Relaxed structures: Fm-3m DyH2(111) on I-42d AgGaTe2(101)

11 cells of DyH2(111) on 3 of AgGaTe2(101), with [1-21] along [010]; the film is strained by +1.7% and −0.2% in the plane and −0.1% along its normal. The learned potential PET-MAD placed the film on the substrate, for up to three pairs of terminations. DFT then relaxed up to 6 Å on each side of the interface, with the rest of the substrate held and the rest of the film rigid, and the same atoms of each slab alone.

The interface (24 Ag, 44 Dy, 24 Ga, 88 H and 48 Te atoms), relaxed in r2SCAN+rVV10:
228
Lattice="6.3196 0 0 -3.1598 20.4336 0 0 0 48" pbc="T T F"
Te 4.111 4.024 7.438
Te 0.951 10.835 7.438
Te -2.209 17.647 7.438
Ag -0.165 2.561 8.162
Ag 2.995 9.372 8.162
Ag -0.165 16.183 8.162
Ag -0.354 5.405 8.867
Ag 2.805 12.217 8.867
Ag -0.354 19.028 8.867
Te 1.735 1.196 9.349
Te 4.895 8.007 9.349
Te 1.735 14.819 9.349
Ga 3.245 3.36 9.799
Ga 0.085 10.172 9.799
Ga 3.245 16.983 9.799
Te 1.73 5.393 10.614
Te -1.43 12.204 10.614
Te 1.73 19.015 10.614
Ga 0.014 0.698 11.291
Ga 3.174 7.51 11.291
Ga 0.014 14.321 11.291
Te 4.747 2.707 11.879
Te 1.588 9.518 11.879
Te -1.572 16.329 11.879
Ag 0 4.827 12.696
Ag 3.16 11.638 12.696
Ag 0 18.45 12.696
Te 1.468 0.085 13.396
Te 4.628 6.896 13.396
Te 1.468 13.708 13.396
Ag 3.16 2.155 14.096
Ag 0 8.966 14.096
Ag 3.16 15.777 14.096
Te 1.58 4.276 14.895
Te -1.58 11.087 14.895
Te 1.58 17.898 14.895
Ga 3.16 6.293 15.495
Ga 0 13.104 15.495
Ga 3.16 19.915 15.495
Te 4.852 1.551 16.195
Te 1.692 8.362 16.195
Te -1.468 15.173 16.195
Ga 0 3.62 16.895
Ga 3.16 10.432 16.895
Ga 0 17.243 16.895
Te 4.74 5.638 17.496
Te 1.58 12.449 17.496
Te -1.58 19.26 17.496
Ag 3.16 0.948 18.295
Ag 0 7.759 18.295
Ag 3.16 14.57 18.295
Te 1.468 3.017 18.994
Te 4.628 9.828 18.994
Te 1.468 16.639 18.994
Ag 3.16 5.086 19.694
Ag 0 11.897 19.694
Ag 3.16 18.709 19.694
Te 4.74 0.396 20.493
Te 1.58 7.207 20.493
Te -1.58 14.019 20.493
Ga 0 2.414 21.094
Ga 3.16 9.225 21.094
Ga 0 16.036 21.094
Te 4.852 4.483 21.794
Te 1.692 11.294 21.794
Te -1.468 18.105 21.794
Ga 0 6.552 22.494
Ga 3.16 13.363 22.494
Ga 0 20.174 22.494
Te 1.58 1.758 23.094
Te 4.74 8.569 23.094
Te 1.58 15.381 23.094
Ag -0.118 10.754 23.837
Ag 2.957 17.659 23.76
Ag 3.117 3.948 23.951
Te -1.673 12.895 24.559
Te 1.497 6.078 24.689
Te 1.384 19.696 24.655
Ag 0.185 1.181 25.389
Ag 0.21 14.839 25.429
Ag 3.532 7.986 25.62
Te -1.714 16.773 25.807
Te 1.664 10.09 25.854
Te 4.855 3.265 26.058
Ga 2.938 12.276 26.431
Ga -0.28 18.807 26.48
Ga 0.066 5.338 26.864
Te 1.586 0.342 27.666
Te 1.669 14.2 27.714
Te -1.109 7.607 27.905
Ga 3.915 1.865 28.166
Te -1.638 11.573 28.24
Ga 3.752 16.118 28.22
Ga 0.651 10.015 28.253
Te 1.387 17.806 28.285
Te 2.261 4.697 28.532
H 5.503 3.139 30.05
H 2.314 8.504 30.005
H -0.85 14.182 30.136
H 2.298 12.263 30.229
H -0.946 17.974 30.182
H 2.325 19.834 30.322
H 2.321 1.265 30.401
H 2.252 16.011 30.499
Dy 0.194 19.813 30.514
Dy 0.183 1.233 30.63
Dy 0.192 12.296 30.593
Dy 3.345 14.146 30.565
Dy 0.106 16.097 30.556
H -0.812 6.691 30.707
Dy 3.39 6.729 30.661
Dy 0.23 8.541 30.731
Dy 3.292 10.395 30.67
Dy 3.297 17.921 30.717
Dy 0.237 4.87 30.832
Dy 3.421 3.053 30.877
H -0.867 10.424 30.918
H 4.421 1.194 31.45
H 4.491 4.886 31.448
H 1.29 6.775 31.421
H 4.374 8.538 31.411
H 4.365 12.343 31.431
H 1.193 14.145 31.368
H -1.945 16.027 31.428
H 1.165 17.949 31.437
H -1.917 19.8 31.38
H 1.248 2.981 31.472
H 1.272 10.434 31.468
H 2.334 4.91 31.759
H 0.188 12.296 32.836
H 3.344 14.181 32.816
H 0.185 16.035 32.811
H 0.197 19.765 32.806
H 0.218 1.154 32.852
H 3.417 6.745 32.885
H 0.183 8.61 32.925
H 3.386 10.465 32.881
H 3.335 17.884 32.902
H 3.35 2.995 33.027
H 0.21 4.915 32.983
Dy 1.226 14.166 33.643
Dy 1.199 17.9 33.647
Dy 4.43 1.165 33.672
Dy 1.208 2.999 33.707
Dy 4.431 4.876 33.715
Dy 1.289 6.767 33.703
Dy 4.383 8.577 33.697
Dy 1.269 10.455 33.688
Dy 4.384 12.343 33.666
Dy -1.923 16.023 33.657
Dy -1.907 19.759 33.658
H 2.295 1.162 34.379
H 5.434 3.021 34.424
H 2.292 4.877 34.41
H -0.847 6.744 34.377
H 2.29 8.611 34.411
H -0.877 10.467 34.36
H 2.278 12.328 34.372
H -0.878 14.176 34.369
H 2.266 16.034 34.36
H -0.896 17.888 34.38
H 2.289 19.723 34.371
H 4.393 1.171 35.883
H 1.234 3.028 35.883
H 4.393 4.886 35.883
H 1.234 6.743 35.883
H 4.393 8.601 35.883
H 1.234 10.458 35.883
H 4.393 12.316 35.883
H 1.234 14.174 35.883
H -1.926 16.031 35.883
H 1.234 17.889 35.883
H -1.926 19.746 35.883
Dy 2.276 1.169 36.623
Dy 5.435 3.027 36.623
Dy 2.276 4.885 36.623
Dy -0.884 6.742 36.623
Dy 2.276 8.6 36.623
Dy -0.884 10.457 36.623
Dy 2.276 12.315 36.623
Dy -0.884 14.172 36.623
Dy 2.276 16.03 36.623
Dy -0.884 17.888 36.623
Dy 2.276 19.745 36.623
H 0.16 1.171 37.39
H 3.319 3.029 37.39
H 0.16 4.886 37.39
H 3.319 6.744 37.39
H 0.16 8.602 37.39
H 3.319 10.459 37.39
H 0.159 12.317 37.39
H 3.319 14.174 37.39
H 0.16 16.032 37.39
H 3.319 17.89 37.39
H 0.16 19.747 37.39
H 2.27 1.169 38.916
H 5.43 3.027 38.916
H 2.27 4.884 38.916
H -0.89 6.742 38.916
H 2.27 8.599 38.916
H -0.89 10.457 38.916
H 2.27 12.315 38.916
H -0.89 14.172 38.916
H 2.27 16.03 38.916
H -0.89 17.887 38.916
H 2.27 19.745 38.916
Dy 0.151 1.169 39.58
Dy 3.311 3.026 39.58
Dy 0.151 4.884 39.58
Dy 3.311 6.742 39.58
Dy 0.151 8.599 39.58
Dy 3.311 10.457 39.58
Dy 0.151 12.314 39.58
Dy 3.311 14.172 39.58
Dy 0.151 16.03 39.58
Dy 3.311 17.887 39.58
Dy 0.151 19.745 39.58
H 4.361 1.173 40.501
H 1.201 3.031 40.501
H 4.361 4.888 40.501
H 1.201 6.746 40.501
H 4.361 8.604 40.501
H 1.201 10.461 40.501
H 4.361 12.319 40.501
H 1.201 14.176 40.501
H -1.959 16.034 40.501
H 1.201 17.892 40.501
H -1.958 19.749 40.501

The strained slab of Fm-3m DyH2(111) alone (44 Dy and 88 H atoms), relaxed in r2SCAN+rVV10:
132
Lattice="6.3196 0 0 -3.1598 20.4336 0 0 0 24" pbc="T T F"
H 2.336 1.168 6.711
H 5.496 3.026 6.711
H 2.336 4.883 6.711
H -0.824 6.741 6.711
H 2.336 8.598 6.711
H -0.824 10.456 6.711
H 2.336 12.314 6.711
H -0.824 14.171 6.711
H 2.336 16.029 6.711
H -0.824 17.886 6.711
H 2.336 19.744 6.711
Dy 0.222 1.168 7.648
Dy 3.382 3.026 7.648
Dy 0.222 4.884 7.648
Dy 3.382 6.741 7.648
Dy 0.222 8.599 7.648
Dy 3.382 10.456 7.648
Dy 0.222 12.314 7.648
Dy 3.382 14.172 7.648
Dy 0.222 16.029 7.648
Dy 3.382 17.887 7.648
Dy 0.222 19.744 7.648
H 4.422 1.168 8.253
H 1.262 3.026 8.253
H 4.422 4.883 8.253
H 1.262 6.741 8.253
H 4.422 8.599 8.253
H 1.262 10.456 8.253
H -1.898 12.314 8.253
H 1.262 14.171 8.253
H -1.898 16.029 8.253
H 1.262 17.887 8.253
H -1.898 19.744 8.253
H 0.21 1.169 9.793
H 3.37 3.027 9.793
H 0.21 4.885 9.793
H 3.37 6.742 9.793
H 0.21 8.6 9.793
H 3.37 10.457 9.793
H 0.21 12.315 9.793
H 3.37 14.173 9.793
H 0.21 16.03 9.793
H 3.37 17.888 9.793
H 0.21 19.745 9.793
Dy 4.41 1.169 10.521
Dy 1.251 3.027 10.521
Dy 4.411 4.884 10.521
Dy 1.251 6.742 10.521
Dy 4.411 8.599 10.521
Dy 1.251 10.457 10.521
Dy 4.411 12.315 10.521
Dy 1.251 14.172 10.521
Dy -1.909 16.03 10.521
Dy 1.251 17.887 10.521
Dy -1.909 19.745 10.521
H 2.293 1.169 11.281
H 5.453 3.026 11.281
H 2.293 4.884 11.281
H -0.867 6.742 11.281
H 2.293 8.599 11.281
H -0.867 10.457 11.281
H 2.293 12.314 11.281
H -0.867 14.172 11.281
H 2.293 16.03 11.281
H -0.867 17.887 11.281
H 2.293 19.745 11.281
H 4.406 1.171 12.754
H 1.246 3.028 12.754
H 4.406 4.886 12.754
H 1.246 6.743 12.754
H 4.406 8.601 12.754
H 1.246 10.458 12.754
H 4.406 12.316 12.754
H 1.246 14.174 12.754
H -1.914 16.031 12.754
H 1.246 17.889 12.754
H -1.914 19.746 12.754
Dy 2.288 1.169 13.494
Dy 5.448 3.027 13.494
Dy 2.288 4.885 13.494
Dy -0.872 6.742 13.494
Dy 2.288 8.6 13.494
Dy -0.872 10.457 13.494
Dy 2.288 12.315 13.494
Dy -0.872 14.172 13.494
Dy 2.288 16.03 13.494
Dy -0.872 17.888 13.494
Dy 2.288 19.745 13.494
H 0.172 1.171 14.26
H 3.332 3.029 14.26
H 0.172 4.886 14.26
H 3.332 6.744 14.26
H 0.172 8.602 14.26
H 3.332 10.459 14.26
H 0.172 12.317 14.26
H 3.332 14.174 14.26
H 0.172 16.032 14.26
H 3.332 17.89 14.26
H 0.172 19.747 14.26
H 2.283 1.169 15.787
H 5.442 3.027 15.787
H 2.283 4.884 15.787
H -0.877 6.742 15.787
H 2.283 8.599 15.787
H -0.877 10.457 15.787
H 2.283 12.315 15.787
H -0.877 14.172 15.787
H 2.283 16.03 15.787
H -0.877 17.887 15.787
H 2.283 19.745 15.787
Dy 0.163 1.169 16.451
Dy 3.323 3.026 16.451
Dy 0.163 4.884 16.451
Dy 3.323 6.742 16.451
Dy 0.163 8.599 16.451
Dy 3.323 10.457 16.451
Dy 0.163 12.314 16.451
Dy 3.323 14.172 16.451
Dy 0.163 16.03 16.451
Dy 3.323 17.887 16.451
Dy 0.163 19.745 16.451
H 4.374 1.173 17.372
H 1.214 3.031 17.372
H 4.374 4.888 17.372
H 1.214 6.746 17.372
H 4.374 8.604 17.372
H 1.214 10.461 17.372
H 4.374 12.319 17.372
H 1.214 14.176 17.372
H -1.946 16.034 17.372
H 1.214 17.892 17.372
H -1.946 19.749 17.372

The interface (24 Ag, 44 Dy, 24 Ga, 88 H and 48 Te atoms), relaxed in r2SCAN+rVV10:
228
Lattice="6.3196 0 0 -3.1598 20.4336 0 0 0 46.08" pbc="T T F"
Te 1.66 1.263 6.531
Te 4.82 8.074 6.531
Te 1.66 14.886 6.531
Te 1.593 5.488 7.472
Te -1.567 12.3 7.472
Te 1.593 19.111 7.472
Ga 2.767 3.211 7.742
Ga -0.392 10.022 7.742
Ga 2.767 16.833 7.742
Ga -0.028 0.601 8.4
Ga 3.132 7.412 8.4
Ga -0.028 14.223 8.4
Te 4.864 2.736 9.163
Te 1.704 9.548 9.163
Te -1.456 16.359 9.163
Ag 0.142 4.957 9.779
Ag 3.301 11.768 9.779
Ag 0.142 18.579 9.779
Te 1.432 0.058 10.539
Te 4.592 6.869 10.539
Te 1.432 13.68 10.539
Ag 3.129 2.126 11.243
Ag -0.031 8.937 11.243
Ag 3.129 15.748 11.243
Te 1.58 4.276 12.057
Te -1.58 11.087 12.057
Te 1.58 17.898 12.057
Ga 3.16 6.293 12.658
Ga 0 13.104 12.658
Ga 3.16 19.915 12.658
Te 4.852 1.551 13.358
Te 1.692 8.362 13.358
Te -1.468 15.173 13.358
Ga 0 3.62 14.058
Ga 3.16 10.432 14.058
Ga 0 17.243 14.058
Te 4.74 5.638 14.658
Te 1.58 12.449 14.658
Te -1.58 19.26 14.658
Ag 3.16 0.948 15.457
Ag 0 7.759 15.457
Ag 3.16 14.57 15.457
Te 1.468 3.017 16.157
Te 4.628 9.828 16.157
Te 1.468 16.639 16.157
Ag 3.16 5.086 16.857
Ag 0 11.897 16.857
Ag 3.16 18.709 16.857
Te 4.74 0.396 17.656
Te 1.58 7.207 17.656
Te -1.58 14.019 17.656
Ga 0 2.414 18.257
Ga 3.16 9.225 18.257
Ga 0 16.036 18.257
Te 4.852 4.483 18.956
Te 1.692 11.294 18.956
Te -1.468 18.105 18.956
Ga 0 6.552 19.656
Ga 3.16 13.363 19.656
Ga 0 20.174 19.656
Te 1.58 1.758 20.257
Te 4.74 8.569 20.257
Te 1.58 15.381 20.257
Ag 3.16 3.879 21.056
Ag 0 10.691 21.056
Ag 3.16 17.502 21.056
Te 1.468 5.949 21.756
Te -1.692 12.76 21.756
Te 1.468 19.571 21.756
Ag 0 1.207 22.455
Ag 3.16 8.018 22.455
Ag 0 14.829 22.455
Te 1.584 10.159 23.234
Te -1.524 16.999 23.218
Te 4.789 3.356 23.287
Ga 0.061 5.387 23.934
Ga 3.128 12.206 23.872
Ga 0.068 18.998 23.903
Te 1.726 0.606 24.572
Te 4.752 7.385 24.572
Te 1.609 14.234 24.643
Ga -0.129 9.542 25.137
Ga 3.126 16.355 25.118
Ga 3.241 2.654 25.321
Te -1.535 11.651 25.891
Te 1.687 4.731 25.99
Te 1.621 18.368 25.952
Ag -2.438 20.12 26.947
Ag 3.624 6.987 27.197
Te 1.064 8.377 27.171
Ag 2.453 10.837 27.238
Ag 0.887 13.073 27.27
Te 4.809 1.723 27.42
Ag 5.442 4.969 27.407
Ag 0.978 15.852 27.394
Te -1.855 16.034 27.389
H -1.65 19.995 28.627
H 1.676 3.266 28.96
H 4.818 8.944 29.04
H -1.497 12.648 29.046
H 1.662 18.178 29.08
Dy -0.348 10.782 29.391
Dy 2.769 5.175 29.543
Dy -0.462 18.076 29.529
H 1.659 6.983 29.567
Dy -0.49 7.06 29.599
Dy 2.712 12.654 29.646
Dy 2.672 1.46 29.697
Dy 2.756 8.854 29.688
Dy -0.426 14.444 29.705
Dy 2.613 20.019 29.717
Dy -0.405 3.345 29.789
Dy 2.663 16.337 29.786
H 1.703 10.76 29.909
H 1.665 14.46 30.239
H 0.625 1.417 30.334
H 3.682 3.28 30.348
H 3.875 10.786 30.332
H -2.594 18.276 30.337
H 0.461 19.92 30.254
H 0.697 5.123 30.365
H 4.811 5.18 30.364
H 3.77 7.083 30.417
H 0.561 8.879 30.387
H 0.522 12.587 30.4
H 3.809 14.417 30.415
H -1.496 16.364 30.438
H 0.619 16.41 30.422
H 4.745 1.364 30.648
H -0.409 10.754 31.735
H 2.718 5.208 31.8
H -0.432 7.03 31.837
H 2.702 12.582 31.85
H -0.469 18.169 31.786
H 2.682 1.447 31.864
H -0.477 3.327 31.948
H 2.707 8.892 31.879
H -0.432 14.47 31.895
H 2.715 16.302 31.948
H 2.697 20.03 31.879
Dy 0.614 1.455 32.639
Dy 3.692 3.32 32.649
Dy 0.637 5.165 32.641
Dy 3.767 7.032 32.645
Dy 0.564 8.895 32.617
Dy 3.809 10.755 32.622
Dy -2.57 18.215 32.625
Dy 0.558 19.998 32.604
Dy 0.576 12.581 32.651
Dy 3.767 14.433 32.679
Dy 0.593 16.363 32.674
H 4.779 1.453 33.339
H 4.811 5.159 33.334
H 1.641 7.045 33.33
H 4.794 8.885 33.342
H 1.662 10.739 33.319
H -1.519 12.6 33.338
H 1.633 14.463 33.342
H -1.534 16.326 33.332
H 1.611 3.309 33.363
H 1.635 18.194 33.357
H -1.536 20.035 33.35
H 0.584 1.459 34.836
H 3.744 3.316 34.836
H 0.584 5.174 34.836
H 3.744 7.032 34.836
H 0.584 8.889 34.836
H 3.744 10.747 34.836
H 0.584 12.604 34.836
H 3.744 14.462 34.836
H 0.584 16.319 34.836
H -2.576 18.177 34.836
H 0.584 20.035 34.836
Dy 4.786 1.458 35.576
Dy 1.626 3.315 35.576
Dy 4.786 5.173 35.576
Dy 1.626 7.03 35.576
Dy 4.786 8.888 35.576
Dy 1.626 10.746 35.576
Dy -1.534 12.603 35.576
Dy 1.626 14.461 35.576
Dy -1.534 16.318 35.576
Dy 1.626 18.176 35.576
Dy -1.534 20.034 35.576
H 2.67 1.459 36.343
H -0.49 3.317 36.343
H 2.67 5.175 36.343
H -0.49 7.032 36.343
H 2.67 8.89 36.343
H -0.49 10.748 36.343
H 2.67 12.605 36.343
H -0.49 14.463 36.343
H 2.67 16.32 36.343
H -0.49 18.178 36.343
H 2.67 20.035 36.343
H 4.78 1.457 37.869
H 1.62 3.315 37.869
H 4.78 5.172 37.869
H 1.62 7.03 37.869
H 4.78 8.888 37.869
H 1.62 10.745 37.869
H -1.539 12.603 37.869
H 1.62 14.46 37.869
H -1.54 16.318 37.869
H 1.62 18.176 37.869
H -1.54 20.033 37.869
Dy 2.661 1.457 38.533
Dy -0.499 3.315 38.533
Dy 2.661 5.172 38.533
Dy -0.499 7.03 38.533
Dy 2.661 8.888 38.533
Dy -0.499 10.745 38.533
Dy 2.661 12.603 38.533
Dy -0.499 14.46 38.533
Dy 2.661 16.318 38.533
Dy -0.499 18.176 38.533
Dy 2.661 20.033 38.533
H 0.552 1.461 39.454
H 3.712 3.319 39.454
H 0.552 5.177 39.454
H 3.712 7.034 39.454
H 0.552 8.892 39.454
H 3.711 10.749 39.454
H 0.552 12.607 39.454
H 3.712 14.465 39.454
H 0.552 16.322 39.454
H -2.608 18.18 39.454
H 0.552 20.038 39.454
